Relaxed point defects in SnGe2O6 (P42/mnm)

Each is one defect in a periodic cell, named by the atoms that it adds and removes. Nearby atoms may have rearranged, and its site needn't be the most stable one. Unless it was free, the lattice is the bulk crystal's, which may come from another functional.

Sn in place of one O atom (Ge20O59Sn11, charge +6), loosely relaxed in r2SCAN:
90
Lattice="0 4.5332 8.9301 9.0665 -4.5332 0 4.5332 9.0665 0" pbc="T T T"
Sn 9.15 -2.43 0.006
O 3.187 -1.473 0.009
O 7.532 -1.289 0.004
Sn 4.508 0.073 0.006
Sn 8.828 0.458 0.012
O 5.958 1.466 0.007
O 7.732 2.929 0.007
Sn 9.123 4.45 0.002
O 10.505 6.003 0.009
O 5.821 6.208 0.005
O 9.938 -1.058 1.36
O 12.867 5.41 1.383
Ge 11.266 2.217 1.503
Ge 6.715 2.318 1.528
O 5.42 3.674 1.541
O 8.163 5.381 1.534
Ge 6.966 6.786 1.538
Ge 6.583 -2.215 1.557
O 5.415 -0.839 1.587
O 3.578 0.908 1.598
O 9.943 3.551 1.61
O 3.613 5.469 1.554
O 5.689 8.274 1.643
O 8.051 0.893 1.73
Ge 2.512 2.382 1.684
O 7.723 -1.434 2.85
O 3.217 7.754 2.797
O 10.411 1.245 2.851
O 5.801 1.405 2.906
O 1.392 1.477 2.875
O 7.657 3.177 2.894
O 10.426 5.83 2.898
O 5.916 5.953 2.855
O 7.825 7.662 2.928
Ge 4.536 0.003 3.033
O 3.246 3.297 2.995
Ge 9.016 4.485 2.977
Ge 4.614 4.632 2.989
Ge 4.608 9.122 2.964
Ge 8.991 -0.03 3.05
Sn 11.343 2.289 4.359
O 8.189 5.319 4.447
O 3.736 5.432 4.443
O 12.844 5.433 4.423
O 5.435 8.328 4.438
O 3.695 0.812 4.492
O 8.212 0.804 4.525
Sn 2.286 2.281 4.522
Sn 6.774 2.251 4.475
O 9.845 3.649 4.454
O 0.832 3.709 4.475
O 5.433 3.786 4.469
Sn 6.798 6.815 4.475
Sn 11.348 6.786 4.491
O 9.936 8.238 4.489
Ge 8.989 4.489 5.892
Ge 4.543 4.582 5.907
O 3.225 7.838 5.901
Ge 4.606 9.157 5.918
Ge 9.127 0.03 5.972
O 10.461 1.433 6.003
O 3.298 3.159 6.027
O 10.416 5.763 6.035
O 5.814 5.971 6.046
Ge 9.045 9.016 5.956
O 5.878 1.318 6.076
O 7.729 3.07 6.108
O 7.68 7.725 6.052
O 12.281 7.715 6.101
O 5.927 10.464 6.096
O 8.065 5.421 7.218
Ge 2.489 6.91 7.207
O 1.159 3.714 7.275
O 3.575 5.455 7.337
O 9.949 8.083 7.325
Ge 6.569 2.346 7.404
O 5.416 3.724 7.354
Ge 11.264 6.744 7.381
Ge 6.728 6.861 7.418
O 5.419 8.205 7.378
O 8.172 9.919 7.404
O 3.61 9.99 7.351
Ge 6.974 11.315 7.419
O 8.367 0.84 7.576
O 9.949 3.441 7.55
O 10.533 5.886 8.912
O 3.033 7.433 8.917
O 11.93 7.639 8.915
Sn 4.497 9.093 8.92
Sn 4.681 12.665 8.925

Sn in place of one O atom (Ge20O59Sn11, charge +3, atomic moments summing to 0.8 μB), loosely relaxed in r2SCAN:
90
Lattice="0 4.5332 8.9301 9.0665 -4.5332 0 4.5332 9.0665 0" pbc="T T T"
O 1.462 1.48 0.005
O 5.929 1.517 0.03
O 7.638 3.088 0.016
O 12.157 3.084 0.019
O 5.601 8.114 1.333
Ge 6.664 -2.246 1.416
Ge 11.252 2.22 1.437
Ge 2.422 2.394 1.374
O 12.577 5.529 1.406
Ge 6.987 6.808 1.389
Ge 6.794 2.303 1.501
O 9.939 -0.971 1.596
O 5.447 -0.841 1.589
O 3.556 0.921 1.585
O 8.094 0.869 1.587
O 9.981 3.622 1.558
O 5.503 3.741 1.616
O 8.134 5.4 1.601
O 3.622 5.473 1.571
O 7.789 -1.49 2.915
O 10.385 1.337 2.871
O 5.842 1.421 2.885
Sn 0.207 1.477 2.932
O 12.135 3.091 2.871
O 3.205 3.213 2.861
O 7.749 3.152 2.887
O 10.382 5.906 2.868
O 5.735 6.195 2.915
O 7.728 7.732 2.873
Ge 4.806 7.897 2.941
Ge 4.536 0.055 2.974
Ge 9.032 0.09 2.983
Ge 9.097 4.488 2.97
Ge 4.517 4.567 2.977
O 3.664 0.822 4.446
O 0.804 3.701 4.434
O 5.393 3.801 4.437
O 8.258 5.313 4.448
O 8.196 0.822 4.461
Sn 11.237 2.214 4.505
Sn 6.787 2.306 4.459
Sn 2.384 2.369 4.51
O 9.908 3.712 4.471
O 3.693 5.404 4.453
Sn 6.988 6.805 4.545
Sn 11.193 6.778 4.52
O 9.877 8.284 4.454
O 12.718 5.422 4.577
O 5.443 8.161 4.625
Ge 9.01 -0.024 5.951
O 5.846 1.412 6.013
O 7.713 3.181 6.027
Ge 9.052 4.507 5.985
Ge 4.575 4.616 5.953
O 5.924 5.928 6.041
O 3.153 7.731 6.014
O 12.204 7.716 6.028
Ge 4.509 9.1 5.998
Ge 9.086 9.107 5.974
O 5.902 10.462 6.009
O 10.38 1.321 6.065
O 3.223 3.251 6.058
O 10.36 5.883 6.096
O 7.794 7.723 6.104
O 8.095 0.924 7.319
O 0.899 3.62 7.334
O 5.472 3.697 7.327
O 3.632 5.505 7.341
O 8.149 9.991 7.332
Ge 6.762 2.304 7.413
O 9.96 3.602 7.367
O 8.114 5.433 7.362
Ge 2.265 6.822 7.411
Ge 11.33 6.814 7.45
O 5.465 8.195 7.356
O 10.019 8.193 7.356
O 3.628 10.015 7.378
Ge 6.816 11.354 7.406
Ge 6.797 6.823 7.463
Sn 9.031 0.041 8.855
O 3.213 3.087 8.861
O 7.552 3.132 8.91
Sn 9.017 4.519 8.922
Sn 4.551 4.589 8.9
O 10.469 5.946 8.914
O 3.152 7.703 8.865
Sn 4.599 9.139 8.929
Sn 9.051 9.056 8.904
O 6.07 10.507 8.907
O 10.392 10.567 8.883

Sn in place of one O atom (Ge20O59Sn11, charge +1, atomic moments summing to 0.9 μB), loosely relaxed in r2SCAN:
90
Lattice="0 4.5332 8.9301 9.0665 -4.5332 0 4.5332 9.0665 0" pbc="T T T"
O 5.94 1.497 0.028
O 7.634 3.098 0.013
O 12.125 3.124 0.004
Sn 4.572 4.572 0.009
O 5.499 7.911 1.218
Ge 6.7 -2.247 1.418
Ge 11.273 2.235 1.443
Ge 2.364 2.339 1.43
O 12.616 5.589 1.369
Ge 6.941 6.759 1.387
Ge 6.783 2.311 1.504
O 5.455 -0.874 1.599
O 9.923 -0.839 1.587
O 3.614 0.889 1.573
O 8.069 0.911 1.59
O 9.987 3.636 1.556
O 5.511 3.739 1.615
O 8.168 5.415 1.605
O 3.614 5.474 1.558
O 7.819 -1.484 2.921
O 5.839 1.42 2.89
O 10.372 1.395 2.878
Sn 0.322 1.457 2.92
O 3.256 3.24 2.879
O 7.74 3.183 2.891
O 10.419 5.891 2.872
O 5.75 6.154 2.916
O 3.105 7.608 2.866
O 7.668 7.747 2.872
Ge 4.832 8.072 2.922
Ge 4.53 0.039 2.974
Ge 9.036 0.118 2.98
Ge 9.111 4.498 2.975
Ge 4.522 4.59 2.984
O 9.881 8.255 4.445
O 3.688 0.826 4.451
O 8.163 0.847 4.451
Sn 11.27 2.237 4.501
Sn 6.776 2.32 4.456
Sn 2.336 2.364 4.484
O 9.913 3.72 4.476
O 0.835 3.827 4.463
O 5.406 3.816 4.451
O 8.277 5.338 4.451
O 3.694 5.403 4.478
Sn 6.935 6.776 4.54
Sn 11.239 6.778 4.51
O 12.74 5.43 4.605
O 5.35 8.03 4.707
Ge 9.017 0.012 5.939
O 5.86 1.402 6.008
O 3.212 3.221 6.045
O 7.706 3.203 6.026
Ge 9.061 4.522 5.988
Ge 4.557 4.594 5.961
O 12.204 7.741 6.032
O 3.121 7.751 6.047
Ge 4.515 9.093 6.008
Ge 9.082 9.097 5.955
O 10.372 1.364 6.056
O 5.949 5.865 6.069
O 10.375 5.892 6.085
O 7.763 7.726 6.085
O 5.914 10.417 6.054
O 8.1 0.939 7.312
O 0.896 3.611 7.311
O 5.446 3.658 7.331
O 3.632 5.488 7.343
O 10.002 8.184 7.343
O 8.181 9.991 7.319
Ge 6.766 2.303 7.412
O 9.945 3.625 7.38
O 8.133 5.466 7.359
Ge 2.251 6.821 7.421
Ge 11.33 6.823 7.445
O 5.427 8.147 7.376
O 3.624 10.017 7.398
Ge 6.812 11.329 7.409
Ge 6.788 6.822 7.462
Sn 9.043 0.034 8.843
O 3.201 3.062 8.866
O 7.526 3.178 8.894
Sn 4.552 4.564 8.907
Sn 9.005 4.555 8.929
O 1.449 5.976 8.86
O 10.464 5.978 8.912
O 3.121 7.669 8.904
Sn 9.055 9.06 8.901
O 6.131 10.382 8.879
O 10.411 10.557 8.882

Sn in place of one O atom (Ge20O59Sn11, charge +5, atomic moments summing to 0.8 μB), loosely relaxed in r2SCAN:
90
Lattice="0 4.5332 8.9301 9.0665 -4.5332 0 4.5332 9.0665 0" pbc="T T T"
Sn 9.2 -2.981 0.01
O 7.688 -1.493 0.008
O 3.158 -1.418 0.001
Sn 8.998 0.125 0.012
O 5.979 1.496 0.002
O 7.607 3.131 0.003
Sn 9.085 4.532 0.003
O 10.469 6.025 0.009
O 3.737 5.641 1.404
O 9.925 -1.062 1.466
Ge 6.814 2.293 1.51
Ge 11.17 2.292 1.511
Ge 7.013 6.838 1.549
O 5.523 8.226 1.505
Ge 6.675 -2.256 1.553
O 5.435 -0.871 1.573
O 8.159 0.927 1.622
O 3.628 0.966 1.572
O 5.411 3.624 1.612
O 9.875 3.588 1.618
O 8.211 5.464 1.584
O 12.666 5.482 1.575
Ge 2.431 2.365 1.659
O 5.946 5.966 2.85
O 3.158 7.744 2.824
O 7.673 -1.338 2.891
O 10.461 1.24 2.86
O 1.403 1.389 2.871
O 5.894 1.372 2.883
O 7.669 3.217 2.894
O 3.178 3.377 2.932
O 10.419 5.857 2.929
O 7.765 7.774 2.924
Ge 4.535 9.087 2.94
Ge 4.574 0.039 3.003
Ge 9.003 -0.024 3.029
Ge 9.03 4.535 3.012
Ge 4.626 4.652 2.99
Sn 11.331 2.286 4.403
O 12.84 5.449 4.446
O 3.783 5.486 4.448
O 5.378 8.288 4.421
O 8.244 0.848 4.502
O 3.727 0.892 4.454
Sn 2.277 2.314 4.483
Sn 6.794 2.281 4.465
O 0.793 3.69 4.494
O 9.845 3.655 4.473
O 5.396 3.769 4.452
O 8.234 5.382 4.481
Sn 6.808 6.841 4.478
Sn 11.334 6.806 4.491
O 9.895 8.241 4.481
Ge 9.014 4.499 5.937
Ge 4.588 4.593 5.923
Ge 9.047 9.08 5.927
Ge 4.616 9.168 5.904
Ge 9.048 0.007 5.992
O 5.879 1.347 6.031
O 10.469 1.361 6.032
O 3.23 3.263 6.007
O 7.676 7.774 6.043
O 3.171 7.893 5.964
O 7.68 3.186 6.067
O 10.46 5.771 6.062
O 5.91 5.92 6.054
O 12.223 7.719 6.102
O 5.949 10.477 6.078
Ge 2.423 6.892 7.242
O 3.632 5.505 7.345
O 8.166 5.464 7.33
O 9.877 8.124 7.321
O 5.409 8.151 7.294
O 8.139 0.939 7.373
Ge 6.68 2.284 7.401
O 0.99 3.678 7.413
O 5.438 3.671 7.358
Ge 6.824 6.831 7.427
Ge 11.168 6.819 7.406
O 8.214 10.006 7.353
Ge 7.011 11.371 7.386
O 9.926 3.467 7.465
O 3.734 10.165 7.512
Sn 4.56 4.597 8.928
O 10.506 5.935 8.928
O 2.994 7.5 8.917
O 11.827 7.844 8.928
Sn 4.548 8.863 8.916
O 6.056 10.477 8.929
Sn 4.597 11.843 8.928
